Relaxed structures from a DFT study of interstitial H in amorphous In-Zn oxide (In:Zn = 5:1)

They can include metastable forms and reference structures, such as a clean host or a free molecule. Learned potentials proposed many of the starting structures, and made any amorphous part.

A periodic cell (HIn60O102Zn12, charge +1), relaxed in r2SCAN:
175
Lattice="13.2377 0 0 0 13.2377 0 0 0 13.2377" pbc="T T T"
O 0.444 9.498 0.014
In 3.211 12.848 0.069
O 9.446 0.987 0.327
O 12.196 4.205 0.346
O 11.485 7.266 0.289
In 5.704 8.287 0.377
In 3.201 5.226 0.482
In 0.008 6.184 0.541
O 5.018 6.371 0.496
O 5.076 12.001 0.47
O 12.499 0.879 0.587
O 6.769 1.781 0.649
In 7.563 13.121 0.834
O 3.75 9.185 0.875
Zn 0.738 11.299 0.892
O 3.436 1.445 0.974
In 0.351 2.61 1.007
In 11.628 9.277 1.05
O 9.188 11.636 1.118
O 1.943 6.747 1.182
In 8.825 6.97 1.162
O 7.58 4.447 1.284
O 4.645 3.865 1.394
In 10.866 13.103 1.35
O 1.873 3.878 1.71
O 12.154 11.381 1.695
O 2.419 11.71 1.906
O 9.529 8.865 1.987
O 6.323 9.402 2.059
In 11.135 4.409 2.211
In 5.863 5.417 2.177
In 4.696 10.895 2.237
In 7.303 2.759 2.496
In 2.993 8.035 2.494
O 6.78 11.944 2.528
In 8.206 10.422 2.62
In 3.529 2.56 2.702
O 12.831 5.831 2.664
O 10.054 6.14 2.72
O 7.326 6.868 2.74
O 12.63 2.982 2.848
O 8.038 0.915 3.12
O 12.085 9.113 3.106
O 9.51 3.359 3.162
O 11.143 0.207 3.389
O 4.413 6.608 3.351
O 5.432 1.977 3.552
In 1.071 4.512 3.569
In 5.958 8.196 3.817
O 1.587 8.826 3.791
O 4.185 9.41 3.781
In 11.873 11.317 3.84
In 2.279 12.56 3.793
O 1.993 1.421 3.856
O 6.763 4.342 3.89
In 10.217 8.393 3.9
O 4.4 12.311 3.892
In 6.262 0.106 4.001
In 8.59 5.333 3.975
In 13.23 7.535 3.963
In 12.94 1.402 4.188
In 9.654 1.493 4.249
O 3.178 4.018 4.239
O 9.824 10.602 4.2
O 0.219 12.625 4.584
O 1.243 6.136 4.839
O 7.332 9.667 4.791
O 8.98 7.192 5.094
Zn 5.68 2.973 5.243
H 6.787 10.384 5.153
O 0.438 3.246 5.258
In 4.205 5.74 5.316
O 11.666 7.827 5.386
O 11.305 1.889 5.53
In 2.762 9.313 5.487
O 2.408 11.474 5.638
O 10.015 4.529 5.745
O 5.917 7.349 5.712
In 2.413 2.698 5.792
Zn 4.521 11.704 5.78
O 9.224 0.098 5.896
O 7.499 2.345 5.866
O 6.289 12.633 5.992
O 11.839 11.021 6.075
In 11.957 3.753 6.316
In 9.628 11.258 6.267
O 5.551 4.549 6.398
O 3.293 7.358 6.405
O 4.258 1.97 6.472
In 10.465 6.431 6.503
In 7.687 8.097 6.532
O 4.518 10.058 6.731
In 0.656 12.238 6.742
O 0.947 8.597 6.822
O 2.718 4.51 6.95
In 1.466 6.215 6.895
In 8.133 3.942 7.033
In 12.196 9.204 7.042
In 7.473 0.687 7.132
O 1.507 1.071 7.085
O 12.564 5.542 7.186
O 9.189 9.44 7.207
In 10.567 1.066 7.351
Zn 4.883 8.148 7.379
O 8.538 5.975 7.467
Zn 3.4 0.807 7.784
O 12.28 0.028 8.019
O 11.149 7.61 8.043
In 4.478 3.878 8.07
O 9.136 2.385 8.189
O 11.803 2.77 8.166
O 9.384 12.346 8.247
O 6.637 8.014 8.383
O 1.179 11.026 8.351
Zn 4.557 10.779 8.592
In 0.32 1.803 8.718
In 1.824 8.96 8.713
O 6.816 4.08 8.782
O 3.602 12.501 8.898
O 1.229 6.797 8.968
O 3.877 8.903 9.036
O 11.585 10.081 9.009
In 7.28 6.13 9.112
O 6.891 0.807 9.189
O 3.973 2.184 9.222
In 12.42 6.334 9.203
In 9.888 8.864 9.195
In 11.252 12.082 9.441
O 4.079 5.391 9.502
Zn 10.435 3.166 9.654
O 1.125 3.567 9.806
O 5.936 11.562 9.776
Zn 4.98 0.393 9.871
In 7.934 12.198 9.895
Zn 7.325 2.593 9.954
O 1.333 0.678 10.159
O 8.974 7.21 10.194
In 1.834 11.814 10.249
O 11.312 4.911 10.337
Zn 4.558 7.737 10.441
O 8.599 10.082 10.433
In 2.238 5.617 10.493
O 11.811 7.804 10.615
O 1.303 9.572 10.614
O 6.192 6.597 10.829
O 11.725 1.917 10.906
In 2.634 2.32 10.874
O 12.725 11.874 10.874
O 9.818 12.666 10.94
O 8.982 2.816 11.047
Zn 5.165 4.922 11.093
In 7.443 8.382 11.067
In 12.58 9.708 11.243
In 12.835 3.766 11.425
O 4.173 0.899 11.644
O 6.275 3.414 11.6
O 3.067 7.275 11.593
O 3.328 11.038 11.624
In 10.556 6.553 11.668
O 5.572 9.133 11.671
Zn 10.014 1.258 11.77
O 0.608 5.585 11.826
In 5.419 11.208 11.792
In 13.151 0.504 11.863
O 3.47 4.112 11.941
O 7.389 12.071 12.132
O 1.013 2.379 12.3
In 9.246 11.039 12.319
In 2.441 9.132 12.394
O 10.886 9.887 12.439
O 1.338 12.425 12.626
In 8.077 3.806 12.663
O 9.234 5.569 12.83
In 4.966 2.385 13.032
O 7.795 8.252 13.093

A periodic cell (HIn60O102Zn12, charge +1), relaxed in HSE06:
175
Lattice="13.2377 0 0 0 13.2377 0 0 0 13.2377" pbc="T T T"
O 0.442 9.519 0.004
In 3.208 12.898 0.086
O 9.457 0.959 0.346
O 11.517 7.276 0.294
O 12.192 4.19 0.361
O 5.021 6.341 0.442
In 5.663 8.271 0.36
O 5.006 11.951 0.44
In 3.194 5.182 0.511
O 12.515 0.848 0.584
In 0.006 6.161 0.565
O 6.708 1.719 0.73
O 3.711 9.161 0.849
In 7.587 13.117 0.808
Zn 0.741 11.313 0.879
O 3.47 1.458 1.012
In 0.341 2.596 1.013
In 11.645 9.281 1.06
O 9.2 11.622 1.101
O 1.944 6.691 1.206
In 8.848 7.004 1.18
O 7.598 4.396 1.265
O 4.649 3.87 1.432
In 10.879 13.093 1.359
O 1.867 3.84 1.745
O 12.157 11.38 1.714
O 2.399 11.736 1.916
O 9.53 8.875 2.036
O 6.28 9.422 2.011
In 5.9 5.417 2.122
In 11.137 4.37 2.222
In 4.652 10.884 2.207
In 7.294 2.749 2.512
In 2.966 8.029 2.464
O 6.787 11.964 2.481
In 8.181 10.423 2.572
In 3.539 2.572 2.738
O 12.824 5.811 2.672
O 10.04 6.076 2.664
O 7.319 6.872 2.703
O 12.617 2.947 2.838
O 12.08 9.116 3.114
O 8.027 0.937 3.194
O 9.519 3.345 3.194
O 4.422 6.619 3.267
O 11.14 0.21 3.39
O 5.426 1.996 3.606
In 1.061 4.508 3.578
In 5.943 8.214 3.743
O 1.579 8.749 3.799
O 4.154 9.401 3.75
In 11.878 11.339 3.848
In 2.275 12.568 3.799
O 2.01 1.418 3.877
O 6.774 4.365 3.879
O 4.396 12.289 3.858
In 6.235 0.104 3.956
In 8.602 5.328 3.95
In 13.19 7.513 3.971
In 10.208 8.507 3.966
In 12.93 1.404 4.201
O 9.837 10.659 4.222
In 9.668 1.486 4.263
O 3.15 4.053 4.272
O 0.21 12.641 4.593
O 7.362 9.638 4.671
O 1.131 6.097 4.886
O 9.017 7.179 5.053
H 6.889 10.384 5.06
O 0.417 3.224 5.233
In 4.267 5.792 5.214
Zn 5.687 2.994 5.304
O 11.661 7.875 5.405
O 11.303 1.893 5.544
In 2.735 9.295 5.472
O 5.914 7.357 5.618
O 2.383 11.452 5.605
Zn 4.539 11.652 5.725
In 2.39 2.687 5.789
O 10.051 4.534 5.78
O 6.293 12.627 5.94
O 9.229 0.129 5.952
O 7.484 2.398 5.974
O 11.851 11.014 6.091
In 11.984 3.756 6.332
In 9.662 11.287 6.296
O 5.4 4.58 6.418
O 3.284 7.298 6.358
O 4.224 1.979 6.483
In 10.491 6.45 6.496
In 7.684 8.041 6.466
O 4.475 10.04 6.709
In 0.664 12.236 6.745
O 0.967 8.611 6.845
In 1.478 6.163 6.906
In 7.434 0.671 7.103
O 1.49 1.045 7.087
In 8.268 3.938 7.099
O 2.5 4.355 7.109
In 12.226 9.216 7.073
O 9.127 9.45 7.144
O 12.525 5.562 7.193
Zn 4.863 8.138 7.331
In 10.593 1.089 7.371
O 8.559 6.013 7.435
Zn 3.38 0.818 7.797
O 12.263 0.026 8.039
O 11.134 7.647 8.048
In 4.348 3.877 8.061
O 11.876 2.775 8.169
O 9.238 2.42 8.255
O 6.616 7.982 8.279
O 1.17 11.031 8.35
O 9.384 12.293 8.265
Zn 4.54 10.777 8.589
In 0.363 1.81 8.725
In 1.823 8.953 8.73
O 6.912 4.118 8.775
O 3.604 12.502 8.888
O 1.224 6.783 8.962
O 3.87 8.897 9.003
O 11.534 10.079 9.024
In 7.286 6.159 9.073
In 9.8 8.914 9.111
O 6.924 0.814 9.161
O 3.973 2.178 9.241
In 12.408 6.356 9.183
O 4.059 5.355 9.53
In 11.246 12.085 9.452
Zn 10.504 3.174 9.697
O 5.929 11.594 9.781
Zn 4.978 0.395 9.875
Zn 7.366 2.614 9.94
O 1.143 3.545 9.857
In 7.927 12.199 9.894
O 1.34 0.673 10.165
O 8.992 7.253 10.165
In 1.838 11.816 10.236
O 11.366 4.93 10.367
Zn 4.582 7.778 10.436
O 8.576 10.079 10.444
In 2.239 5.645 10.506
O 11.907 7.769 10.649
O 1.261 9.585 10.596
O 6.21 6.617 10.788
O 11.739 1.934 10.948
In 2.648 2.324 10.901
O 12.697 11.879 10.896
O 9.801 12.677 10.937
O 9.001 2.84 11.08
Zn 5.177 4.932 11.105
In 7.491 8.35 11.137
In 12.554 9.71 11.244
In 12.877 3.762 11.446
O 3.057 7.328 11.541
O 3.333 10.986 11.538
O 6.302 3.426 11.618
O 4.18 0.917 11.666
In 10.592 6.587 11.662
O 5.613 9.131 11.667
Zn 10.014 1.273 11.791
In 5.408 11.193 11.781
In 13.17 0.498 11.864
O 0.701 5.52 11.913
O 3.513 4.077 11.987
O 7.382 12.056 12.139
O 1.029 2.351 12.328
In 9.26 11.057 12.301
In 2.421 9.159 12.355
O 10.872 9.872 12.455
In 8.095 3.907 12.616
O 1.377 12.421 12.601
O 9.197 5.672 12.78
In 4.982 2.401 13.052
O 7.771 8.255 13.147

A periodic cell (In60O102Zn12), relaxed in r2SCAN:
174
Lattice="13.2377 0 0 0 13.2377 0 0 0 13.2377" pbc="T T T"
O 0.41 9.48 0.029
In 3.189 12.873 0.078
O 9.399 0.987 0.334
O 5.037 6.293 0.326
O 11.424 7.259 0.334
In 5.651 8.25 0.341
O 12.152 4.198 0.361
O 5.033 11.994 0.443
In 3.146 5.213 0.469
O 12.454 0.883 0.591
In 13.204 6.194 0.561
O 6.694 1.746 0.686
O 3.698 9.157 0.839
In 7.516 13.106 0.822
Zn 0.728 11.277 0.898
O 3.416 1.454 1.004
In 0.32 2.608 1.022
In 11.572 9.279 1.094
O 9.156 11.629 1.124
O 1.916 6.739 1.19
In 8.865 7.008 1.167
O 7.583 4.388 1.27
O 4.607 3.877 1.413
In 10.825 13.097 1.358
O 1.847 3.869 1.734
O 12.137 11.38 1.681
O 6.247 9.449 1.94
O 2.409 11.707 1.927
O 9.522 8.885 2.032
In 5.877 5.419 2.082
In 11.102 4.401 2.231
In 4.656 10.91 2.219
In 7.271 2.737 2.51
In 2.931 8.064 2.481
O 6.732 11.971 2.512
In 8.145 10.43 2.641
In 3.514 2.579 2.734
O 12.796 5.837 2.668
O 10.014 6.111 2.731
O 7.306 6.859 2.657
O 12.602 2.983 2.858
O 8.026 0.909 3.158
O 9.478 3.336 3.163
O 4.412 6.638 3.212
O 12.008 9.135 3.158
O 11.15 0.228 3.382
O 5.411 1.984 3.59
In 1.04 4.53 3.579
In 5.98 8.253 3.707
O 1.527 8.791 3.809
O 4.142 9.413 3.759
In 11.904 11.315 3.837
In 2.288 12.554 3.827
O 2.002 1.421 3.882
O 6.716 4.366 3.869
O 4.4 12.296 3.913
In 6.256 0.106 4.028
In 8.563 5.314 3.986
In 13.121 7.543 3.995
In 10.04 8.51 4.031
In 12.941 1.399 4.187
O 9.881 10.728 4.22
In 9.662 1.496 4.254
O 3.141 4.071 4.273
O 7.585 9.438 4.478
O 0.223 12.624 4.573
O 1.111 6.128 4.88
O 0.423 3.235 5.247
In 4.286 5.817 5.18
O 8.941 7.08 5.214
Zn 5.669 3.009 5.274
O 11.57 7.884 5.426
O 11.32 1.862 5.547
In 2.725 9.289 5.486
O 5.861 7.388 5.607
O 2.382 11.433 5.644
O 10.041 4.5 5.693
Zn 4.621 11.601 5.738
In 2.395 2.703 5.814
O 9.211 0.146 5.924
O 7.475 2.374 5.894
O 6.263 12.694 6.031
O 11.886 11.046 6.134
In 11.956 3.745 6.311
In 7.604 8.343 6.312
In 9.657 11.334 6.256
O 5.428 4.601 6.385
O 3.274 7.295 6.369
O 4.247 1.986 6.486
In 10.463 6.405 6.554
O 4.501 10.014 6.734
O 0.942 8.578 6.837
In 0.645 12.21 6.75
In 1.477 6.15 6.905
O 1.491 1.041 7.085
In 8.261 3.852 7.088
O 2.529 4.356 7.148
In 12.198 9.214 7.084
O 9.175 9.508 7.132
In 7.463 0.713 7.167
O 12.517 5.546 7.193
Zn 4.878 8.097 7.338
In 10.598 1.043 7.37
Zn 3.4 0.796 7.772
O 8.893 5.661 7.814
O 12.288 0.018 8.069
In 4.433 3.882 8.08
O 11.133 7.649 8.087
O 9.138 2.274 8.232
O 11.801 2.773 8.175
O 6.72 7.955 8.198
O 9.388 12.336 8.266
O 1.148 10.989 8.362
Zn 4.524 10.768 8.582
In 0.332 1.809 8.717
O 6.757 4.051 8.727
In 1.815 8.921 8.731
O 3.569 12.486 8.891
In 7.311 6.115 9.027
O 1.218 6.766 8.967
O 3.882 8.857 9
In 9.767 8.925 9.102
O 11.53 10.061 9.086
O 6.863 0.809 9.225
O 3.953 2.164 9.234
In 12.392 6.321 9.192
O 4.07 5.39 9.54
In 11.233 12.078 9.479
Zn 10.441 3.167 9.674
O 1.1 3.556 9.849
O 5.904 11.559 9.766
Zn 4.945 0.38 9.878
In 7.905 12.21 9.909
Zn 7.263 2.617 9.969
O 1.311 0.667 10.172
O 9.009 7.281 10.2
In 1.804 11.799 10.245
O 11.328 4.897 10.375
Zn 4.543 7.704 10.42
O 8.535 10.101 10.417
In 2.216 5.591 10.487
O 1.269 9.561 10.613
O 6.223 6.61 10.729
O 11.99 7.696 10.72
O 11.703 1.908 10.931
In 2.619 2.305 10.888
O 12.708 11.857 10.908
O 8.964 2.816 11.033
O 9.792 12.655 10.97
Zn 5.17 4.967 11.147
In 7.454 8.359 11.1
In 12.54 9.68 11.252
In 12.827 3.753 11.463
O 6.276 3.433 11.614
O 3.04 7.271 11.562
O 5.558 9.107 11.638
O 3.298 11.011 11.594
O 4.152 0.893 11.661
In 10.548 6.583 11.658
Zn 9.989 1.256 11.783
In 5.383 11.181 11.78
In 13.133 0.492 11.88
O 3.497 4.054 11.967
O 0.724 5.476 11.96
O 7.354 12.05 12.131
O 1.003 2.347 12.328
In 9.209 11.012 12.33
In 2.398 9.115 12.378
O 10.832 9.83 12.444
In 8.095 3.826 12.643
O 1.325 12.417 12.647
O 9.184 5.618 12.794
In 4.933 2.407 13.04
O 7.782 8.274 13.114

A periodic cell (HIn60O102Zn12, net moment 1 μB), relaxed in r2SCAN:
175
Lattice="13.2377 0 0 0 13.2377 0 0 0 13.2377" pbc="T T T"
In 3.156 12.86 0.049
O 12.033 4.261 0.125
O 0.435 9.488 0.08
O 9.343 1.025 0.29
O 11.289 7.276 0.313
In 5.667 8.248 0.288
O 12.202 0.891 0.413
In 2.718 4.891 0.376
O 4.998 11.975 0.418
O 6.682 1.788 0.739
In 12.991 6.096 0.669
O 3.681 9.054 0.801
In 7.527 13.148 0.797
O 3.544 1.391 0.976
In 13.126 2.656 0.984
In 8.975 7.097 1.03
In 11.653 9.334 1.053
Zn 0.77 11.267 1.079
O 9.123 11.618 1.13
O 4.394 3.9 1.307
O 7.612 4.364 1.31
In 10.737 13.043 1.335
O 1.782 6.413 1.516
O 1.63 3.586 1.78
In 5.762 5.395 1.769
O 6.252 9.502 1.84
O 12.145 11.384 1.775
O 9.483 8.95 2.014
O 2.517 11.697 2.041
In 4.656 10.954 2.218
O 7.176 6.961 2.255
In 2.879 8.001 2.426
O 6.738 12.002 2.481
In 7.227 2.784 2.625
In 3.507 2.473 2.698
In 8.129 10.463 2.682
O 12.075 2.802 2.773
O 12.697 5.784 2.792
O 9.804 6.241 2.797
O 4.409 6.64 3.023
O 8.083 0.928 3.126
O 12.057 9.046 3.076
In 10.95 4.535 3.16
O 11.078 0.162 3.365
In 1.292 4.731 3.477
In 5.892 8.213 3.517
O 5.425 1.898 3.576
O 9.091 3.518 3.676
O 6.346 4.52 3.717
O 4.15 9.389 3.717
O 1.553 8.814 3.764
O 2.101 1.35 3.885
In 8.046 5.726 3.905
In 10.21 8.434 3.911
In 11.836 11.386 3.918
In 2.439 12.508 3.991
In 6.379 0.082 4.083
In 12.975 1.432 4.08
In 13.193 7.548 4.055
O 4.595 12.134 4.105
In 9.712 1.529 4.238
O 3.276 4.024 4.23
O 9.751 10.628 4.242
O 0.237 12.712 4.509
O 7.063 9.703 4.618
O 1.272 6.192 4.873
O 0.56 3.296 4.964
In 4.628 5.594 4.973
O 6.359 6.906 5.094
O 10.94 4.889 5.226
O 9.008 7.237 5.156
Zn 5.442 2.648 5.387
O 11.67 7.965 5.439
In 2.754 9.303 5.443
Zn 5.545 10.895 5.362
O 11.435 2.027 5.464
O 2.198 11.315 5.662
In 2.391 2.647 5.772
O 9.441 0.21 5.906
O 7.262 2.068 5.937
O 6.969 12.29 5.925
O 12.018 11.025 6.048
In 9.041 11.373 6.122
O 3.573 7.119 6.228
In 7.525 8.308 6.2
O 4.098 1.602 6.301
In 12.318 3.836 6.302
O 5.553 4.32 6.444
In 10.526 6.44 6.464
O 4.56 9.87 6.629
In 0.547 12.206 6.684
O 1.086 8.484 6.814
In 1.694 6.166 6.903
In 7.795 3.721 7.03
O 1.362 1.073 7.104
O 2.607 4.276 7.141
In 12.313 9.263 7.064
O 9.014 9.515 7.068
In 10.723 1.203 7.243
In 7.702 0.585 7.345
O 12.802 5.61 7.251
O 8.815 5.471 7.408
Zn 4.782 7.999 7.448
Zn 3.259 0.701 7.759
O 6.627 7.748 7.976
O 11.15 7.664 8.032
H 6.385 10.5 8.018
O 12.216 0.036 8.082
O 9.13 2.309 8.101
O 11.855 2.876 8.118
In 4.431 3.953 8.224
O 9.069 12.29 8.217
O 1.03 10.923 8.301
Zn 4.608 10.803 8.428
In 1.832 8.93 8.745
In 0.258 1.787 8.813
O 6.739 4.061 8.849
In 7.458 6.07 8.934
O 3.524 12.4 8.856
O 1.337 6.796 9.002
O 3.896 8.92 8.998
In 9.73 8.979 8.965
In 12.478 6.386 9.147
O 11.483 10.096 9.05
O 3.914 2.13 9.152
O 6.859 0.847 9.322
In 11.141 12.117 9.451
Zn 10.451 3.173 9.615
O 4.119 5.482 9.617
Zn 4.925 0.381 9.834
O 5.854 11.636 9.802
O 1.132 3.593 9.874
O 9.028 7.239 9.99
In 7.895 12.199 10.041
Zn 7.248 2.619 10.089
In 1.769 11.771 10.133
O 1.356 0.65 10.184
O 11.394 4.931 10.312
Zn 4.541 7.699 10.4
O 8.522 10.049 10.374
In 2.257 5.622 10.533
O 6.286 6.662 10.566
O 1.232 9.587 10.601
O 12.037 7.681 10.741
O 11.775 1.904 10.769
O 12.753 11.883 10.798
In 2.616 2.287 10.888
O 9.782 12.698 10.913
O 9.028 2.847 11.025
In 7.468 8.305 11.003
In 12.496 9.735 11.188
In 12.875 3.771 11.438
Zn 5.247 5.158 11.413
O 3.011 7.365 11.521
O 4.151 0.884 11.617
In 10.539 6.519 11.559
O 5.577 9.099 11.607
O 3.22 11.075 11.611
O 6.324 3.501 11.686
Zn 10.053 1.232 11.754
In 5.324 11.163 11.777
In 13.153 0.456 11.868
O 3.521 3.988 11.891
O 0.982 5.385 12.223
O 7.341 11.946 12.175
O 0.967 2.326 12.389
In 2.365 9.176 12.358
O 10.894 9.983 12.463
In 8.961 10.59 12.515
O 8.968 5.765 12.604
In 8.187 3.767 12.713
O 1.237 12.432 12.844
In 4.962 2.391 12.994
O 8.024 8.609 12.961
O 5.177 6.266 13.192

A periodic cell (HIn60O102Zn12, net moment 1 μB), relaxed in HSE06:
175
Lattice="13.2377 0 0 0 13.2377 0 0 0 13.2377" pbc="T T T"
O 12.055 4.235 0.118
O 0.439 9.52 0.067
In 3.165 12.892 0.065
O 9.383 0.96 0.294
O 11.323 7.269 0.283
In 5.618 8.252 0.288
In 2.656 4.796 0.394
O 4.944 11.917 0.4
O 12.259 0.827 0.45
In 12.98 6.058 0.689
O 6.66 1.736 0.77
O 3.638 9.018 0.799
In 7.567 13.139 0.791
O 3.571 1.396 1.004
In 13.108 2.63 0.987
In 8.971 7.113 1.046
In 11.693 9.32 1.042
Zn 0.771 11.291 1.074
O 9.135 11.592 1.143
O 4.382 3.906 1.317
O 7.587 4.334 1.278
In 10.76 13.005 1.342
O 1.773 6.361 1.514
O 1.608 3.541 1.807
In 5.76 5.39 1.756
O 6.225 9.489 1.827
O 12.159 11.356 1.846
O 2.506 11.717 2.049
O 9.453 8.94 2.054
O 7.166 6.957 2.242
In 4.629 10.936 2.21
In 2.87 7.952 2.417
O 6.739 11.989 2.448
In 7.241 2.774 2.613
In 3.536 2.472 2.723
In 8.115 10.455 2.677
O 12.094 2.802 2.781
O 12.692 5.73 2.792
O 9.781 6.175 2.755
O 4.414 6.632 3.014
O 12.056 8.914 3.013
O 8.07 0.921 3.143
In 10.936 4.507 3.181
O 11.06 0.175 3.364
In 1.276 4.694 3.492
In 5.88 8.211 3.498
O 5.443 1.907 3.603
O 9.102 3.477 3.665
O 6.366 4.521 3.696
O 4.141 9.378 3.701
O 1.563 8.727 3.776
O 2.14 1.36 3.908
In 8.035 5.745 3.871
In 10.225 8.487 3.926
In 6.361 0.067 4.035
In 13.18 7.494 4.044
In 11.823 11.467 3.963
In 2.437 12.529 3.982
In 12.962 1.462 4.11
O 4.589 12.128 4.072
O 3.269 4.035 4.231
In 9.691 1.51 4.255
O 9.763 10.647 4.266
O 0.234 12.77 4.533
O 7.059 9.701 4.602
O 1.206 6.134 4.902
O 0.559 3.275 4.998
In 4.638 5.592 4.967
O 6.362 6.91 5.059
O 9.02 7.245 5.115
O 10.952 4.898 5.234
Zn 5.53 10.896 5.346
Zn 5.474 2.649 5.42
O 11.672 7.969 5.426
In 2.745 9.303 5.423
O 11.409 2.054 5.466
O 2.177 11.304 5.611
In 2.403 2.656 5.776
O 9.453 0.203 5.927
O 6.951 12.313 5.891
O 7.284 2.09 6
O 12.104 11.009 6.03
In 8.961 11.376 6.119
O 3.556 7.112 6.204
In 7.534 8.295 6.163
O 4.101 1.641 6.33
In 12.322 3.854 6.317
In 10.514 6.452 6.444
O 5.535 4.34 6.455
O 4.537 9.895 6.621
In 0.582 12.203 6.691
O 1.083 8.5 6.839
In 1.689 6.169 6.908
In 12.306 9.248 7.038
O 1.367 1.065 7.121
In 7.829 3.721 7.077
O 2.588 4.281 7.146
O 8.996 9.511 7.053
In 10.731 1.224 7.238
O 12.798 5.616 7.27
In 7.703 0.582 7.36
O 8.803 5.495 7.382
Zn 4.762 8.025 7.414
Zn 3.258 0.743 7.787
O 6.609 7.743 7.91
O 11.138 7.674 8.006
H 6.47 10.514 8.05
O 12.197 0.046 8.08
O 9.163 2.313 8.129
O 11.883 2.873 8.118
In 4.407 3.963 8.216
O 8.975 12.255 8.19
O 1.102 10.964 8.315
Zn 4.553 10.814 8.436
In 0.272 1.785 8.814
In 1.819 8.941 8.757
O 6.764 4.092 8.858
In 7.445 6.106 8.899
In 9.725 8.991 8.949
O 3.549 12.444 8.88
O 1.326 6.799 9.011
O 3.879 8.922 8.978
O 11.469 10.119 9.012
In 12.467 6.413 9.141
O 3.918 2.159 9.17
O 6.86 0.85 9.333
In 11.154 12.125 9.447
Zn 10.478 3.171 9.636
O 4.102 5.448 9.641
Zn 4.935 0.395 9.85
O 5.871 11.601 9.799
O 1.132 3.567 9.884
O 9.02 7.247 9.962
In 7.89 12.173 10.043
Zn 7.25 2.628 10.093
In 1.786 11.788 10.149
O 1.355 0.656 10.193
O 11.421 4.959 10.328
Zn 4.556 7.754 10.405
O 8.544 10.029 10.395
O 6.281 6.693 10.527
In 2.26 5.66 10.552
O 1.199 9.586 10.595
O 11.988 7.732 10.698
O 11.777 1.921 10.803
O 12.742 11.896 10.803
O 9.771 12.743 10.837
In 2.62 2.297 10.893
O 9.026 2.877 11.048
In 7.497 8.28 11.037
In 12.482 9.761 11.188
In 12.894 3.768 11.437
Zn 5.236 5.169 11.401
O 3.018 7.401 11.504
O 4.149 0.903 11.637
In 10.554 6.541 11.552
O 5.615 9.103 11.626
O 3.231 11.029 11.557
O 6.318 3.51 11.694
Zn 10.033 1.24 11.75
In 5.326 11.156 11.764
In 13.169 0.461 11.874
O 3.513 3.971 11.922
O 0.983 5.384 12.218
O 7.354 11.928 12.186
In 2.348 9.191 12.343
O 0.969 2.325 12.404
O 10.914 10.029 12.495
In 8.958 10.564 12.537
O 8.972 5.825 12.592
In 8.173 3.872 12.662
O 1.277 12.426 12.81
In 4.977 2.395 13.013
O 8.069 8.615 12.967
O 5.258 6.273 13.173
